Relaxed structures: Fm-3m ErAs(100) on P42/mnm SnO2(110)

5 cells of ErAs(100) on 4 of SnO2(110), with [031] along [1-12]; the film is strained by +4.7% and −0.1% in the plane and −0.4% along its normal. The learned potential PET-MAD placed the film on the substrate, for up to three pairs of terminations. DFT then relaxed up to 6 Å on each side of the interface, with the rest of the substrate held and the rest of the film rigid, and the same atoms of each slab alone.

The interface (25 As, 25 Er, 96 O and 48 Sn atoms), relaxed in r2SCAN+rVV10:
194
Lattice="6.4097 6.7203 0 -6.4097 6.7203 0 0 0 48" pbc="T T F"
O -0.001 0 7.43
O -3.206 6.721 7.43
O -0.001 6.721 7.43
O 3.204 6.721 7.43
O -1.602 2.111 8.604
O 1.602 2.111 8.604
O -1.603 4.6 8.601
O 1.602 4.6 8.601
Sn -4.808 6.716 8.596
Sn -1.603 6.716 8.596
Sn 1.602 6.716 8.596
Sn 4.807 6.716 8.596
O -1.602 8.831 8.604
O 1.602 8.831 8.604
O -1.603 11.32 8.601
O 1.602 11.32 8.601
Sn -0.001 3.356 8.866
Sn -3.206 10.076 8.866
Sn -0.001 10.076 8.866
Sn 3.204 10.076 8.866
O -3.203 6.716 10.043
O 0.001 6.716 10.043
O 3.206 6.716 10.043
O 0.001 13.437 10.043
O -0.001 3.359 10.859
O 3.204 3.359 10.859
O 0 10.08 10.859
O 3.204 10.08 10.859
O -4.807 5.403 12.138
O -1.602 5.403 12.138
O 1.602 5.403 12.138
O 4.807 5.403 12.138
Sn -3.205 6.718 12.09
Sn 0 6.718 12.09
Sn 3.205 6.718 12.09
O -4.807 8.033 12.137
O -1.602 8.033 12.137
O 1.602 8.033 12.137
O 4.807 8.033 12.137
Sn 0 13.438 12.09
Sn -1.603 3.358 12.179
Sn 1.602 3.358 12.179
Sn -1.603 10.078 12.179
Sn 1.602 10.078 12.179
O -3.205 3.36 13.436
O 0 3.36 13.436
O 3.205 3.36 13.436
O 0 10.08 13.436
O 0 0 14.184
O -3.205 6.72 14.184
O 0 6.72 14.184
O 3.205 6.72 14.184
O -1.602 2.054 15.49
O 1.602 2.054 15.49
Sn -3.205 3.36 15.49
Sn 0 3.36 15.49
Sn 3.205 3.36 15.49
O -1.602 4.666 15.49
O 1.602 4.666 15.49
Sn -4.807 6.72 15.49
Sn -1.602 6.72 15.49
Sn 1.602 6.72 15.49
Sn 4.807 6.72 15.49
O -1.602 8.774 15.49
O 1.602 8.774 15.49
Sn 0 10.08 15.49
O -1.602 11.386 15.49
O 1.602 11.386 15.49
O 0 0 16.796
O -3.205 6.72 16.796
O 0 6.72 16.796
O 3.205 6.72 16.796
O -3.205 3.36 17.544
O 0 3.36 17.544
O 3.205 3.36 17.544
O 0 10.08 17.544
Sn 0 0 18.85
Sn -1.602 3.36 18.85
Sn 1.602 3.36 18.85
O -4.807 5.414 18.85
O -1.602 5.414 18.85
O 1.602 5.414 18.85
O 4.807 5.414 18.85
Sn -3.205 6.72 18.85
Sn 0 6.72 18.85
Sn 3.205 6.72 18.85
O -4.807 8.026 18.85
O -1.602 8.026 18.85
O 1.602 8.026 18.85
O 4.807 8.026 18.85
Sn -1.602 10.08 18.85
Sn 1.602 10.08 18.85
O -3.205 3.36 20.156
O 0 3.36 20.156
O 3.205 3.36 20.156
O 0 10.08 20.156
O 0 0 20.904
O -3.205 6.72 20.904
O 0 6.72 20.904
O 3.205 6.72 20.904
Sn 4.809 6.72 22.133
O -1.61 2.054 22.2
O 1.603 2.057 22.223
Sn -0.013 3.364 22.158
O -1.615 4.671 22.223
O 1.604 4.663 22.223
Sn -4.773 6.721 22.216
Sn 1.568 6.72 22.21
O -1.59 8.768 22.221
O 1.598 8.77 22.212
Sn -3.19 10.076 22.162
Sn 0.011 10.081 22.241
Sn 3.193 10.079 22.237
O -1.594 11.386 22.202
O 1.606 11.391 22.215
Sn -1.603 6.72 22.297
O 3.221 6.761 23.453
O -0.017 13.397 23.462
O -3.219 6.7 23.624
O 0.017 6.752 23.62
O -0.051 3.354 24.175
O -3.144 10.08 24.183
O 0.041 10.092 24.322
O 3.155 10.058 24.314
Sn 1.603 3.355 25.348
O 1.669 5.423 25.445
Sn 3.223 6.71 25.429
Sn 6.389 6.738 25.443
Sn -1.566 3.371 25.549
O -4.865 8.006 25.451
O 4.803 5.431 25.631
O 4.804 8.016 25.6
Sn -1.639 10.071 25.573
O -1.619 5.428 25.686
Sn 0.033 6.656 25.792
Sn -3.231 6.764 25.804
O -1.572 8.01 25.767
Sn 1.601 10.077 25.77
O -4.92 5.434 25.909
O 1.707 7.999 25.907
O 3.039 3.256 26.779
O 0.154 3.434 26.774
O -3.051 3.501 26.912
O -0.146 9.969 26.934
Er 1.601 3.303 28.534
As 0.275 6.172 28.582
As -3.474 7.159 28.581
Er -0.926 8.894 28.738
Er -2.266 4.424 28.761
As -0.901 1.736 28.974
As 4.113 4.828 29.011
Er 0.315 12.59 29.046
Er 2.897 7.401 29.075
As 1.619 9.996 29.182
As 1.605 3.288 31.644
Er -0.916 1.962 31.749
As -2.213 4.645 31.708
Er 0.296 5.982 31.695
Er -3.492 7.321 31.691
As -0.98 8.651 31.704
Er 4.138 4.605 31.761
As 2.865 7.312 31.804
Er 1.607 10.01 31.846
As 0.355 12.703 31.793
As -0.956 1.944 34.584
Er 1.608 3.288 34.584
Er -2.238 4.632 34.584
As 4.172 4.632 34.584
As 0.326 5.976 34.584
As -3.519 7.32 34.584
Er 2.89 7.32 34.584
Er -0.956 8.664 34.584
As 1.608 10.008 34.584
Er 0.326 12.696 34.584
Er -0.957 1.946 37.492
As 1.605 3.291 37.458
As -2.24 4.635 37.458
Er 4.171 4.634 37.492
Er 0.325 5.978 37.492
Er -3.521 7.322 37.492
As 2.887 7.324 37.458
As -0.958 8.668 37.458
Er 1.607 10.011 37.492
As 0.324 12.7 37.458
Er 1.604 3.292 40.273
Er -2.242 4.636 40.273
Er 2.886 7.324 40.273
Er -0.96 8.668 40.273
Er 0.322 12.7 40.273
As -0.957 1.947 40.416
As 4.17 4.635 40.416
As 0.325 5.979 40.416
As -3.521 7.323 40.416
As 1.607 10.011 40.416

The strained slab of Fm-3m ErAs(100) alone (25 As and 25 Er atoms), relaxed in r2SCAN+rVV10:
50
Lattice="6.4097 6.7203 0 -6.4097 6.7203 0 0 0 25.6" pbc="T T F"
As -0.95 1.936 7.052
As 4.178 4.624 7.052
As 0.332 5.968 7.052
As -3.514 7.312 7.052
As 1.614 10 7.052
Er 1.614 3.281 7.213
Er -2.232 4.625 7.213
Er 2.896 7.313 7.213
Er -0.95 8.657 7.213
Er 0.332 12.689 7.213
Er -0.95 1.936 9.938
Er 4.178 4.624 9.938
Er 0.332 5.968 9.938
Er -3.513 7.312 9.938
Er 1.614 10 9.938
As 1.614 3.28 9.971
As -2.232 4.624 9.971
As 2.896 7.312 9.971
As -0.95 8.656 9.971
As 0.332 12.688 9.971
As -0.949 1.935 12.8
Er 1.615 3.279 12.8
Er -2.231 4.624 12.8
As 4.178 4.624 12.8
As 0.333 5.968 12.8
As -3.513 7.312 12.8
Er 2.896 7.312 12.8
Er -0.949 8.656 12.8
As 1.615 10 12.8
Er 0.333 12.688 12.8
Er -0.951 1.938 15.709
As 1.612 3.283 15.674
As -2.234 4.627 15.674
Er 4.177 4.626 15.709
Er 0.331 5.97 15.709
Er -3.514 7.314 15.709
As 2.894 7.315 15.674
As -0.952 8.659 15.674
Er 1.613 10.002 15.709
As 0.33 12.692 15.674
Er 1.61 3.284 18.489
Er -2.236 4.628 18.489
Er 2.892 7.316 18.489
Er -0.954 8.66 18.489
Er 0.328 12.692 18.489
As -0.951 1.938 18.633
As 4.177 4.627 18.633
As 0.331 5.971 18.633
As -3.515 7.315 18.633
As 1.613 10.003 18.633
